Relaxed structures from a DFT study of one W atom on free-standing monolayer 1H-WSe2 with one Se vacancy in the upper face

They can include metastable forms and reference structures, such as a clean host or a free molecule. Learned potentials proposed many of the starting structures, and made any amorphous part.

A slab (Se53W28), relaxed in r2SCAN+rVV10:
81
Lattice="14.8463 8.5715 0 -14.8463 8.5715 0 0 0 17" pbc="T T F"
Se 0.01 0.012 6.733
Se -1.637 2.934 6.829
Se 1.659 2.909 6.848
Se 11.503 8.549 6.828
Se -1.673 14.278 6.849
Se -4.942 2.872 6.905
Se 4.948 2.872 6.9
Se -9.89 5.728 6.91
Se -6.596 5.729 6.923
Se -3.304 5.737 6.912
Se 3.304 5.748 6.903
Se 6.586 5.731 6.91
Se 9.861 5.704 6.882
Se 0.006 5.779 6.882
Se -11.539 8.58 6.86
Se -8.256 8.583 6.918
Se -4.957 8.583 6.923
Se -1.655 8.6 6.911
Se 1.657 8.61 6.912
Se 4.95 8.601 6.922
Se 8.242 8.592 6.912
Se -6.612 11.43 6.912
Se -3.31 11.434 6.903
Se 0.003 11.448 6.901
Se 6.603 11.447 6.923
Se 3.301 11.457 6.918
Se 1.663 14.301 6.86
W -1.608 0.946 8.416
W 1.593 0.966 8.484
W 0.017 3.856 8.518
W -11.559 6.691 8.546
W -3.314 15.227 8.518
W -0.024 15.307 8.485
W -6.587 3.821 8.585
W -3.275 3.812 8.554
W 3.297 3.829 8.552
W 6.59 3.823 8.575
W -8.253 6.682 8.585
W -4.947 6.68 8.588
W -1.646 6.691 8.569
W 1.652 6.698 8.568
W 4.945 6.689 8.58
W 8.244 6.679 8.568
W -9.923 9.541 8.565
W -6.61 9.534 8.587
W -3.305 9.543 8.581
W 6.604 9.544 8.588
W 9.924 9.529 8.554
W -0.001 9.551 8.575
W 3.3 9.556 8.587
W -4.959 12.39 8.568
W -1.652 12.4 8.553
W 1.638 12.42 8.564
W 4.949 12.405 8.585
Se -1.565 2.809 10.174
Se 1.617 2.84 10.191
Se -4.916 2.856 10.229
Se 4.93 2.872 10.231
Se -9.921 5.746 10.239
Se -3.281 5.71 10.235
Se 0.006 5.731 10.221
Se 3.291 5.724 10.234
Se 6.596 5.731 10.241
Se 9.902 5.728 10.22
Se 11.647 8.549 10.174
Se -11.641 8.596 10.206
Se -8.278 8.59 10.245
Se -1.649 8.592 10.241
Se 1.647 8.597 10.244
Se 8.276 8.585 10.235
Se -6.606 11.445 10.243
Se -3.296 11.458 10.235
Se -0.006 11.464 10.232
Se 3.284 11.473 10.245
Se -1.635 14.35 10.191
Se 1.599 14.381 10.206
W -0.142 0.101 10.267
Se -6.598 5.726 10.252
Se -4.952 8.587 10.251
Se 4.949 8.594 10.251
Se 6.604 11.45 10.252

A slab (Se53W28), relaxed in r2SCAN+rVV10:
81
Lattice="14.8463 8.5715 0 -14.8463 8.5715 0 0 0 17" pbc="T T F"
Se -0.001 0.009 6.728
Se -1.651 2.934 6.838
Se 1.648 2.934 6.838
Se -11.525 8.558 6.839
Se 11.523 8.558 6.839
Se -4.946 2.871 6.907
Se 4.944 2.871 6.907
Se -9.879 5.716 6.897
Se -6.597 5.731 6.921
Se -3.311 5.749 6.907
Se 3.309 5.749 6.907
Se 6.595 5.731 6.921
Se 9.877 5.716 6.897
Se -0.001 5.787 6.883
Se -8.259 8.59 6.923
Se -4.962 8.595 6.926
Se -1.66 8.609 6.911
Se 1.658 8.609 6.911
Se 4.96 8.595 6.926
Se 8.257 8.59 6.923
Se -6.61 11.44 6.922
Se -3.309 11.447 6.912
Se -0.001 11.446 6.899
Se 3.307 11.447 6.912
Se 6.608 11.44 6.922
Se -1.656 14.29 6.865
Se 1.654 14.29 6.865
W -1.599 0.962 8.438
W 1.597 0.962 8.438
W -0.001 3.861 8.516
W -3.297 15.237 8.535
W 3.295 15.237 8.535
W -0.001 15.324 8.504
W -6.589 3.823 8.584
W -3.29 3.829 8.553
W 3.288 3.829 8.553
W 6.587 3.823 8.584
W -8.255 6.68 8.581
W -4.951 6.688 8.587
W -1.654 6.699 8.568
W 1.652 6.699 8.568
W 4.949 6.688 8.587
W 8.253 6.68 8.581
W -9.938 9.534 8.565
W -6.614 9.541 8.593
W 6.612 9.541 8.593
W 9.936 9.534 8.565
W -3.307 9.551 8.585
W -0.001 9.551 8.575
W 3.305 9.551 8.585
W -4.955 12.399 8.58
W -1.645 12.405 8.56
W 1.643 12.405 8.56
W 4.953 12.399 8.58
Se -1.594 2.836 10.18
Se 1.592 2.836 10.179
Se -4.921 2.865 10.234
Se 4.918 2.865 10.234
Se -9.917 5.737 10.236
Se -3.289 5.723 10.236
Se -0.001 5.738 10.217
Se 3.287 5.723 10.236
Se 9.915 5.737 10.236
Se -11.669 8.565 10.194
Se -8.288 8.588 10.244
Se -1.651 8.597 10.243
Se 1.649 8.597 10.243
Se 8.286 8.588 10.244
Se 11.667 8.565 10.194
Se -3.291 11.465 10.242
Se -0.001 11.462 10.234
Se 3.289 11.465 10.242
Se -1.612 14.359 10.199
Se 1.61 14.359 10.199
W -0.001 0.206 10.272
Se -6.601 5.731 10.25
Se 6.599 5.731 10.25
Se -4.956 8.593 10.254
Se 4.953 8.593 10.254
Se -6.608 11.449 10.252
Se 6.606 11.449 10.252

A slab (Se53W28, net moment 2 μB), relaxed in r2SCAN+rVV10:
81
Lattice="14.8463 8.5715 0 -14.8463 8.5715 0 0 0 17" pbc="T T F"
W -3.103 15.349 6.06
Se 0.004 0.009 7.326
Se 11.525 8.78 7.408
Se -1.477 14.175 7.419
Se 1.672 2.836 7.547
Se -1.643 2.927 7.489
Se 9.885 5.709 7.524
Se -11.554 8.605 7.545
Se 1.707 14.264 7.493
Se -4.971 2.913 7.575
Se 4.961 2.868 7.596
Se -9.864 5.722 7.577
Se -6.591 5.74 7.606
Se -3.294 5.739 7.591
Se 0.021 5.742 7.579
Se 3.31 5.712 7.602
Se 6.596 5.723 7.592
Se -8.247 8.587 7.601
Se -4.945 8.577 7.612
Se -1.634 8.57 7.602
Se 1.671 8.57 7.608
Se 4.95 8.577 7.612
Se 8.227 8.599 7.561
Se -6.595 11.427 7.592
Se -3.287 11.403 7.562
Se 0.033 11.388 7.579
Se 3.317 11.426 7.593
Se 6.601 11.447 7.6
W -1.552 0.97 9.047
W 11.679 6.752 9.11
W -13.337 9.436 9.138
W 0.081 15.337 9.06
W -3.277 3.809 9.224
W 0.009 3.797 9.194
W 3.297 3.792 9.25
W -11.553 6.683 9.194
W 8.261 6.708 9.228
W -9.916 9.535 9.249
W 9.89 9.553 9.208
W -4.909 12.376 9.229
W -1.631 12.364 9.212
W 1.655 12.408 9.227
W -6.597 3.833 9.265
W 6.615 3.822 9.26
W -8.246 6.685 9.266
W -4.936 6.673 9.275
W -1.635 6.665 9.26
W 1.664 6.663 9.268
W 4.957 6.666 9.272
W -6.597 9.537 9.272
W -3.281 9.535 9.263
W 0.019 9.519 9.268
W 3.307 9.536 9.276
W 6.612 9.539 9.262
W 4.952 12.399 9.259
Se -1.585 2.761 10.834
Se 10.025 5.791 10.8
Se 11.686 8.609 10.774
Se -1.547 14.4 10.77
Se 1.604 14.396 10.843
Se 1.587 2.743 10.852
Se -4.92 2.857 10.901
Se 4.946 2.859 10.921
Se -9.927 5.749 10.905
Se -6.597 5.731 10.938
Se -3.274 5.69 10.922
Se 0.011 5.672 10.906
Se 3.301 5.688 10.932
Se 6.641 5.734 10.92
Se -11.674 8.574 10.854
Se -8.271 8.59 10.931
Se -4.937 8.586 10.935
Se -1.636 8.57 10.932
Se 1.662 8.569 10.94
Se 4.965 8.579 10.935
Se 8.293 8.588 10.909
Se 6.602 11.445 10.931
Se -6.564 11.461 10.92
Se -3.265 11.465 10.912
Se 0.011 11.459 10.905
Se 3.289 11.467 10.922

A slab (Se53W28, net moment 2 μB), relaxed in r2SCAN+rVV10:
81
Lattice="14.8463 8.5715 0 -14.8463 8.5715 0 0 0 17" pbc="T T F"
W -0.004 3.582 6.059
Se 0.001 17.132 7.328
Se -1.835 2.762 7.418
Se 1.835 2.767 7.412
Se -0.002 5.725 7.525
Se -11.495 8.528 7.491
Se 11.495 8.529 7.493
Se -1.62 14.273 7.547
Se 1.616 14.274 7.548
Se -6.611 5.699 7.602
Se -3.331 5.714 7.562
Se 3.329 5.716 7.562
Se 6.609 5.7 7.601
Se -8.233 8.553 7.593
Se -4.95 8.563 7.613
Se -1.657 8.567 7.592
Se 1.654 8.567 7.592
Se 4.949 8.564 7.613
Se 8.233 8.554 7.594
Se -9.843 11.417 7.577
Se -6.584 11.407 7.607
Se -3.29 11.417 7.602
Se -0.001 11.411 7.597
Se 3.288 11.418 7.603
Se 6.582 11.408 7.608
Se 9.842 11.417 7.579
Se -4.962 14.251 7.578
Se 4.959 14.251 7.58
W 0.002 3.649 9.111
W -13.235 9.421 9.051
W 13.236 9.407 9.058
W -0.005 15.401 9.14
W -3.327 3.8 9.212
W 3.324 3.799 9.21
W -1.678 6.632 9.23
W 1.675 6.632 9.229
W -9.914 9.503 9.226
W 9.913 9.503 9.227
W -3.285 15.233 9.195
W 3.281 15.234 9.195
W -4.952 6.644 9.264
W 4.95 6.644 9.263
W -8.26 6.652 9.261
W 8.258 6.652 9.26
W -6.603 9.507 9.276
W -3.292 9.514 9.273
W -0.001 9.5 9.261
W 3.29 9.514 9.273
W 6.601 9.508 9.277
W -8.233 12.365 9.267
W -4.938 12.367 9.267
W -1.634 12.388 9.25
W 1.632 12.388 9.251
W 4.935 12.367 9.269
W 8.231 12.365 9.268
Se -1.607 2.71 10.773
Se 1.608 2.713 10.775
Se -0.001 5.563 10.801
Se -11.665 8.559 10.838
Se 11.662 8.555 10.843
Se -6.61 5.701 10.933
Se -3.289 5.664 10.912
Se 3.287 5.664 10.911
Se 6.607 5.7 10.932
Se -1.643 8.523 10.921
Se 1.641 8.522 10.921
Se -8.285 8.559 10.923
Se -4.946 8.551 10.935
Se 4.943 8.551 10.935
Se 8.283 8.559 10.923
Se -9.916 11.401 10.903
Se -6.589 11.416 10.939
Se -3.275 11.437 10.932
Se -0.001 11.427 10.922
Se 3.272 11.437 10.933
Se 6.587 11.416 10.941
Se 9.915 11.401 10.905
Se -4.907 14.292 10.906
Se 4.904 14.294 10.907
Se -1.586 14.393 10.855
Se 1.58 14.394 10.854

A slab (Se53W28), relaxed in r2SCAN+rVV10:
81
Lattice="14.8463 8.5715 0 -14.8463 8.5715 0 0 0 17" pbc="T T F"
Se 14.832 8.563 6.733
Se 1.633 2.915 6.827
Se -11.506 8.528 6.826
Se -1.665 2.888 6.85
Se 4.939 2.852 6.905
Se -6.591 5.711 6.911
Se -3.309 5.728 6.903
Se 3.3 5.717 6.913
Se 6.592 5.708 6.924
Se 9.884 5.707 6.911
Se -0.011 5.759 6.882
Se -8.246 8.571 6.913
Se -4.955 8.58 6.923
Se -1.662 8.59 6.912
Se 1.651 8.58 6.911
Se 4.953 8.563 6.923
Se 8.252 8.563 6.919
Se 11.533 8.559 6.862
Se -6.607 11.427 6.924
Se -3.306 11.437 6.919
Se -0.007 11.428 6.901
Se 3.306 11.414 6.903
Se 6.608 11.409 6.913
Se 9.893 11.423 6.901
Se -1.667 14.28 6.862
Se 1.668 14.258 6.851
Se 4.981 14.254 6.882
W 1.607 0.927 8.412
W -1.597 0.945 8.486
W -0.022 3.835 8.518
W 11.553 6.669 8.548
W 3.31 15.206 8.519
W 0.018 15.287 8.487
W -3.302 3.81 8.553
W 3.272 3.792 8.553
W 6.583 3.801 8.585
W -8.249 6.658 8.569
W -4.95 6.669 8.581
W -1.657 6.678 8.568
W 1.642 6.671 8.569
W 4.943 6.659 8.589
W 8.248 6.661 8.587
W -9.928 9.509 8.553
W -6.608 9.523 8.589
W -3.304 9.536 8.588
W -0.004 9.531 8.576
W 3.301 9.523 8.581
W 6.606 9.514 8.588
W 9.918 9.521 8.566
W -4.954 12.384 8.587
W -1.642 12.4 8.565
W 1.648 12.379 8.554
W 4.955 12.369 8.569
W 8.252 12.375 8.576
Se -1.621 2.82 10.191
Se 1.561 2.789 10.172
Se 4.912 2.836 10.229
Se -4.935 2.852 10.233
Se -6.601 5.711 10.242
Se -3.295 5.704 10.235
Se -0.01 5.711 10.22
Se 3.277 5.689 10.235
Se 9.915 5.725 10.241
Se -11.653 8.529 10.173
Se -8.282 8.565 10.235
Se -1.652 8.577 10.244
Se 1.645 8.572 10.242
Se 8.274 8.57 10.247
Se 11.635 8.574 10.208
Se 0.002 11.444 10.233
Se 3.292 11.438 10.236
Se 6.602 11.425 10.244
Se -3.288 11.452 10.246
Se 1.63 14.33 10.192
Se 4.94 14.279 10.221
Se -1.604 14.36 10.208
W 0.143 0.087 10.267
Se 6.593 5.706 10.253
Se -4.954 8.573 10.252
Se 4.948 8.567 10.252
Se -6.609 11.428 10.253

A slab (Se53W28), relaxed in r2SCAN+rVV10:
81
Lattice="14.8463 8.5715 0 -14.8463 8.5715 0 0 0 17" pbc="T T F"
Se -1.669 3.212 6.59
Se 1.949 14.089 6.589
Se -0.005 17.138 6.757
Se 1.631 2.824 6.879
Se -4.959 2.881 6.875
Se 9.773 5.641 6.869
Se -9.781 5.676 6.854
Se -6.575 5.736 6.886
Se 3.296 5.684 6.915
Se 0.027 5.831 6.854
Se -3.336 5.854 6.854
Se 4.989 8.51 6.917
Se 8.264 8.541 6.94
Se -11.584 8.569 6.878
Se -8.275 8.581 6.914
Se -4.98 8.634 6.917
Se -1.664 8.633 6.893
Se 1.682 8.577 6.885
Se 11.525 8.573 6.933
Se 3.404 11.323 6.854
Se -9.93 11.408 6.942
Se 0.018 11.404 6.873
Se 6.647 11.382 6.894
Se -3.317 11.455 6.939
Se -1.657 14.264 6.931
Se 6.568 5.68 6.96
Se -6.642 11.417 6.959
W -1.717 1.534 8.353
W 0.473 14.888 8.351
W -3.313 3.941 8.491
W -0.049 3.896 8.463
W -1.654 6.726 8.535
W -13.337 9.441 8.502
W 1.757 12.301 8.49
W 5 12.344 8.535
W 3.351 15.149 8.462
W -6.579 3.827 8.552
W 3.24 3.778 8.58
W 4.923 6.631 8.606
W 8.226 6.628 8.63
W -8.215 6.664 8.559
W -4.962 6.727 8.564
W 1.666 6.694 8.56
W 13.411 7.741 8.629
W -9.952 9.485 8.58
W -6.641 9.516 8.605
W 0.027 9.529 8.551
W 3.346 9.479 8.564
W 6.619 9.492 8.589
W -3.315 9.555 8.588
W 9.899 9.566 8.572
W -8.294 12.353 8.625
W -4.992 12.379 8.629
W -1.611 12.358 8.57
W -3.604 15.06 8.645
Se 1.5 2.765 10.164
Se -4.914 2.92 10.205
Se -1.66 3.05 10.236
Se -6.583 5.724 10.233
Se -3.305 5.792 10.208
Se -0.001 5.754 10.187
Se -11.699 8.485 10.164
Se -1.636 8.599 10.224
Se 1.667 8.578 10.233
Se 11.655 8.665 10.225
Se 0.073 11.425 10.204
Se 3.364 11.383 10.208
Se 6.63 11.425 10.225
Se 1.812 14.178 10.235
Se -1.512 14.328 10.224
Se 4.984 14.263 10.187
Se 3.248 5.677 10.255
Se 6.546 5.689 10.288
Se -8.304 8.544 10.255
Se 4.966 8.543 10.261
Se -4.963 8.598 10.26
Se 8.282 8.584 10.26
Se -9.978 11.38 10.259
Se -6.645 11.393 10.288
Se -3.27 11.45 10.258
Se -5.077 14.21 10.411

A slab (Se53W28, net moment 2 μB), relaxed in r2SCAN+rVV10:
81
Lattice="14.8463 8.5715 0 -14.8463 8.5715 0 0 0 17" pbc="T T F"
Se -0.016 0.128 6.648
Se -1.682 3.078 6.664
Se 1.649 3.078 6.664
Se 9.654 5.577 6.815
Se -0.016 5.881 6.815
Se 5.16 14.149 6.815
Se -1.881 14.185 6.809
Se 1.848 14.185 6.809
Se -6.548 5.67 6.926
Se 6.516 5.67 6.926
Se -3.33 5.777 6.875
Se 3.297 5.777 6.875
Se -11.608 8.494 6.915
Se -8.303 8.514 6.929
Se 8.27 8.514 6.929
Se 11.575 8.494 6.915
Se -5.011 8.567 6.915
Se -1.692 8.646 6.884
Se 1.659 8.646 6.884
Se 4.978 8.567 6.915
Se -6.713 11.347 6.93
Se 6.68 11.347 6.93
Se -9.955 11.376 6.897
Se -3.412 11.404 6.918
Se 3.379 11.404 6.918
Se 9.922 11.376 6.897
Se -0.017 11.489 6.897
W -1.506 1.331 8.365
W 1.473 1.331 8.365
W -0.016 3.949 8.431
W -3.268 3.843 8.513
W 3.235 3.843 8.513
W -1.667 6.731 8.525
W 1.634 6.731 8.525
W -0.016 9.572 8.548
W -1.284 15.925 8.453
W 1.252 15.925 8.453
W 6.5 3.759 8.59
W -8.209 6.595 8.595
W 8.177 6.595 8.596
W -4.945 6.674 8.582
W 4.912 6.674 8.582
W -9.975 9.476 8.561
W -6.673 9.462 8.603
W -3.366 9.52 8.576
W 3.333 9.52 8.576
W 6.64 9.462 8.603
W 9.942 9.476 8.562
W -5.097 12.336 8.593
W -1.724 12.344 8.559
W 1.691 12.344 8.559
W 5.064 12.336 8.592
W 8.314 12.33 8.591
W -3.65 14.953 8.551
W 3.617 14.953 8.55
Se -11.854 8.518 10.071
Se 11.822 8.518 10.071
Se -4.852 2.808 10.222
Se 4.819 2.808 10.221
Se -1.572 2.965 10.193
Se 1.539 2.965 10.193
Se -3.274 5.728 10.208
Se 3.241 5.728 10.208
Se -0.017 5.792 10.17
Se -1.667 8.608 10.214
Se 1.634 8.608 10.214
Se -3.379 11.408 10.235
Se 3.346 11.408 10.235
Se -0.016 11.46 10.211
Se -1.759 14.231 10.221
Se 1.726 14.231 10.221
Se -6.537 5.671 10.259
Se 6.504 5.671 10.259
Se -8.347 8.519 10.255
Se 8.314 8.519 10.255
Se -4.988 8.557 10.264
Se 4.955 8.557 10.264
Se -6.717 11.357 10.268
Se 6.684 11.357 10.268
Se -5.139 14.17 10.352
Se 5.106 14.17 10.352

A slab (Se53W28, net moment 2 μB), relaxed in r2SCAN+rVV10:
81
Lattice="14.8463 8.5715 0 -14.8463 8.5715 0 0 0 17" pbc="T T F"
Se -1.589 13.6 6.167
Se -0.027 0.078 7.107
Se 11.523 8.525 7.168
Se -1.68 2.858 7.298
Se 1.675 2.861 7.306
Se -11.468 8.567 7.347
Se -1.66 8.56 7.35
Se -3.406 11.388 7.299
Se 0.115 11.374 7.295
Se 4.944 2.866 7.39
Se -9.841 5.706 7.378
Se -6.584 5.71 7.391
Se -3.307 5.698 7.365
Se -0.005 5.706 7.352
Se 3.285 5.724 7.38
Se 6.533 5.72 7.404
Se 9.76 5.743 7.372
Se -8.24 8.571 7.393
Se -4.969 8.554 7.372
Se 1.664 8.561 7.372
Se 4.938 8.578 7.407
Se 8.206 8.565 7.42
Se -6.648 11.429 7.39
Se 6.596 11.427 7.405
Se 9.876 11.404 7.381
Se 3.33 11.451 7.383
Se 1.664 14.389 7.457
W -1.508 15.276 7.79
W -1.634 12.393 8.774
W -13.187 9.458 8.932
W 13.184 9.458 8.861
W -3.293 3.776 9.018
W -0.005 3.758 8.976
W 3.282 3.811 9.032
W -4.931 6.659 9.049
W -1.656 6.652 9.02
W 1.631 6.657 9.037
W -3.315 9.53 9.008
W -0.002 9.527 9.006
W 9.922 9.496 9.048
W -4.982 12.412 9.014
W 1.659 12.391 9.019
W -6.596 3.81 9.058
W 6.564 3.819 9.071
W -11.433 6.662 9.07
W -8.219 6.665 9.065
W 4.901 6.67 9.076
W 8.151 6.657 9.093
W 11.194 6.839 9.113
W -9.891 9.535 9.055
W -6.6 9.516 9.051
W 3.291 9.539 9.054
W 6.58 9.533 9.08
W 4.963 12.4 9.072
W 0.52 15.729 9.246
Se -1.577 14.493 10.205
Se -1.602 2.727 10.612
Se 1.603 2.752 10.642
Se -3.225 11.519 10.576
Se -0.069 11.499 10.588
Se 4.914 2.862 10.725
Se -6.564 5.715 10.728
Se -3.274 5.677 10.699
Se -0.02 5.658 10.67
Se 3.243 5.697 10.725
Se -11.596 8.578 10.703
Se -8.245 8.58 10.729
Se -4.926 8.583 10.706
Se -1.657 8.582 10.672
Se 1.616 8.579 10.697
Se 4.915 8.584 10.738
Se 8.247 8.587 10.734
Se -6.595 11.427 10.702
Se 3.278 11.446 10.717
Se 6.604 11.439 10.739
Se 9.91 11.408 10.701
Se -9.833 5.716 10.758
Se 6.519 5.708 10.762
Se 9.784 5.665 10.803
Se 11.634 8.643 10.762
Se 1.75 14.294 10.833

A slab (Se53W28, net moment 2 μB), relaxed in r2SCAN+rVV10:
81
Lattice="14.8463 8.5715 0 -14.8463 8.5715 0 0 0 17" pbc="T T F"
Se -1.981 14.353 5.726
Se -0.007 0.013 7.638
W -0.977 13.982 7.743
Se -1.666 2.844 7.772
Se -4.943 2.853 7.816
Se 1.652 2.852 7.781
Se 4.947 2.872 7.832
Se -9.923 5.744 7.823
Se -6.603 5.725 7.839
Se -3.31 5.723 7.84
Se -0.015 5.728 7.816
Se 3.299 5.721 7.825
Se 6.621 5.72 7.83
Se 11.602 8.534 7.77
Se -11.576 8.62 7.801
Se -8.258 8.592 7.843
Se 1.617 8.598 7.836
Se 4.945 8.58 7.826
Se 8.269 8.57 7.813
Se 3.28 11.447 7.821
Se 6.592 11.44 7.824
Se -0.039 11.501 7.774
Se -4.863 14.275 7.832
Se 1.577 14.306 7.762
Se -4.957 8.586 7.876
Se -1.686 8.593 7.865
Se -6.596 11.436 7.861
Se -3.316 11.427 7.895
W -1.547 0.902 9.381
W 1.525 0.929 9.403
W -0.007 3.783 9.445
W -3.117 15.202 9.418
W -6.597 3.807 9.488
W -3.29 3.793 9.478
W 3.282 3.804 9.484
W 6.591 3.822 9.504
W -11.608 6.713 9.468
W -8.268 6.68 9.497
W -4.957 6.662 9.518
W -1.656 6.667 9.504
W 1.639 6.67 9.483
W 4.953 6.672 9.489
W 8.288 6.677 9.484
W -9.928 9.541 9.494
W -6.621 9.531 9.53
W 3.285 9.545 9.486
W 6.609 9.528 9.483
W 9.938 9.512 9.465
W -0.032 9.569 9.511
W -4.945 12.39 9.532
W 1.611 12.412 9.481
W 4.926 12.404 9.481
W 0.038 15.491 9.545
W -3.318 9.531 9.563
W -1.684 12.337 9.611
Se -1.603 2.759 11.099
Se 1.586 2.788 11.115
Se 0 5.68 11.137
Se 3.289 5.713 11.148
Se -9.949 5.75 11.137
Se 9.999 5.774 11.118
Se 11.678 8.539 11.077
Se -11.669 8.601 11.117
Se 1.633 8.58 11.146
Se 4.948 8.585 11.146
Se 8.287 8.578 11.139
Se 6.587 11.437 11.143
Se 9.916 11.406 11.142
Se 3.276 11.461 11.142
Se 4.924 2.869 11.163
Se -6.62 5.704 11.164
Se -3.292 5.685 11.166
Se 6.622 5.738 11.153
Se -8.294 8.576 11.175
Se -4.98 8.556 11.201
Se -1.641 8.568 11.187
Se 0.023 11.442 11.209
Se -6.621 11.451 11.185
Se -1.56 14.373 11.199
Se 1.621 14.366 11.157
Se -3.377 11.428 11.274

A slab (Se53W28, net moment 2 μB), relaxed in r2SCAN+rVV10:
81
Lattice="14.8463 8.5715 0 -14.8463 8.5715 0 0 0 17" pbc="T T F"
Se 11.342 9.24 6.449
Se -1.173 13.78 6.458
Se 14.713 8.495 6.576
Se -1.66 3.054 6.846
Se 1.812 14.18 6.848
Se 1.63 2.808 6.903
Se -11.598 8.578 6.904
Se 4.96 2.863 6.979
Se -5.059 3.015 7.021
Se -9.846 5.689 6.985
Se 3.304 5.695 7.007
Se -6.613 5.763 7.047
Se -3.327 5.784 7.018
Se 0.004 5.773 6.986
W 12.406 7.166 6.956
Se 1.684 8.536 7.047
Se -8.262 8.585 7.006
Se -4.957 8.587 7.048
Se 4.957 8.556 7.048
Se 8.225 8.581 7.028
Se 0.079 11.256 7.022
Se -3.302 11.406 7.028
Se 3.343 11.371 7.018
Se 6.593 11.429 7.049
Se 6.64 5.731 7.053
Se 10.08 5.821 7.092
Se -1.652 8.569 7.05
Se -6.562 11.457 7.053
W -1.715 1.028 8.276
W 0.035 15.15 8.281
W -13.445 9.379 8.449
W -0.004 3.809 8.567
W 3.269 3.752 8.623
W -3.304 3.85 8.633
W -9.962 9.526 8.623
W 9.89 9.611 8.606
W -1.579 12.332 8.608
W 1.681 12.357 8.634
W 3.297 15.234 8.567
W 6.591 3.805 8.686
W -6.646 3.872 8.726
W 1.659 6.632 8.69
W 4.939 6.644 8.695
W -8.274 6.692 8.689
W -4.96 6.692 8.719
W -1.654 6.663 8.694
W 8.295 6.697 8.729
W -6.623 9.527 8.695
W -3.299 9.526 8.716
W 0.03 9.453 8.726
W 3.315 9.502 8.72
W 6.599 9.523 8.715
W -4.899 12.408 8.73
W 4.942 12.379 8.693
W 11.483 6.632 9.053
Se -1.602 2.748 10.175
Se 1.536 2.669 10.186
Se -11.766 8.566 10.186
Se 1.579 14.383 10.177
Se 4.896 2.826 10.312
Se -4.943 2.897 10.322
Se 0 5.642 10.319
Se 3.282 5.625 10.336
Se -9.96 5.75 10.319
Se -8.333 8.601 10.336
Se 11.669 8.752 10.251
Se 0.036 11.415 10.323
Se -1.435 14.304 10.252
Se -3.294 5.696 10.358
Se 6.59 5.71 10.352
Se -6.633 5.767 10.389
Se -1.654 8.547 10.385
Se 1.677 8.516 10.389
Se 4.959 8.54 10.38
Se -4.971 8.597 10.379
Se 8.303 8.618 10.351
Se -6.606 11.424 10.353
Se 3.285 11.443 10.359
Se 6.574 11.438 10.385
Se -3.233 11.453 10.352
Se 9.744 5.626 10.551

A slab (Se53W28, net moment 4 μB), relaxed in r2SCAN+rVV10:
81
Lattice="14.8463 8.5715 0 -14.8463 8.5715 0 0 0 17" pbc="T T F"
Se 1.653 3.029 6.731
Se -1.78 14.227 6.73
Se -14.798 8.564 6.837
Se -11.498 8.563 6.838
Se 1.7 14.278 6.837
Se -1.63 2.842 6.902
Se -4.931 2.867 6.943
Se 4.962 2.883 6.872
Se -9.9 5.736 6.942
Se -6.605 5.722 6.943
Se -3.304 5.708 6.921
Se 9.859 5.726 6.88
Se -0.011 5.772 6.88
Se 3.32 5.794 6.868
Se 6.6 5.75 6.89
Se -8.252 8.584 6.919
Se -4.966 8.558 6.913
Se -1.662 8.583 6.89
Se 1.662 8.613 6.888
Se 4.97 8.624 6.913
Se 8.269 8.609 6.922
Se 11.588 8.593 6.903
Se -6.61 11.428 6.888
Se -3.34 11.401 6.868
Se 0.002 11.435 6.871
Se 3.305 11.457 6.919
Se 6.606 11.461 6.943
W 1.762 1.15 8.394
W -0.098 15.071 8.393
W 0.029 3.849 8.516
W 6.599 3.837 8.549
W 3.303 3.875 8.505
W 1.656 6.709 8.543
W -0.006 9.541 8.548
W -4.964 12.385 8.544
W -1.686 12.376 8.505
W -3.301 15.223 8.516
W -1.544 0.913 8.578
W -6.587 3.823 8.611
W -3.261 3.805 8.588
W -11.573 6.702 8.583
W -8.259 6.691 8.604
W -4.947 6.669 8.595
W -1.654 6.69 8.565
W 4.958 6.709 8.56
W 8.243 6.689 8.565
W -6.606 9.538 8.577
W -3.314 9.525 8.56
W 9.938 9.524 8.588
W -9.92 9.557 8.554
W 3.301 9.554 8.576
W 6.615 9.552 8.596
W 1.627 12.414 8.553
W 4.94 12.409 8.604
W -14.355 8.307 9.981
Se -1.553 2.819 10.226
Se 1.664 2.924 10.178
Se 4.933 2.909 10.197
Se -3.275 5.715 10.25
Se 0.012 5.738 10.205
Se 3.302 5.75 10.207
Se 6.597 5.736 10.226
Se 9.901 5.723 10.205
Se 11.647 8.538 10.225
Se -8.275 8.615 10.245
Se -4.952 8.586 10.245
Se -1.651 8.593 10.225
Se 1.641 8.597 10.225
Se 4.952 8.598 10.245
Se -3.31 11.44 10.206
Se -0.035 11.447 10.197
Se -6.607 11.454 10.225
Se 3.265 11.461 10.244
Se -1.681 14.271 10.178
Se -4.909 2.855 10.258
Se -9.924 5.75 10.263
Se -6.599 5.734 10.27
Se -11.62 8.629 10.251
Se 8.278 8.581 10.25
Se 6.599 11.45 10.27
Se 1.581 14.35 10.25
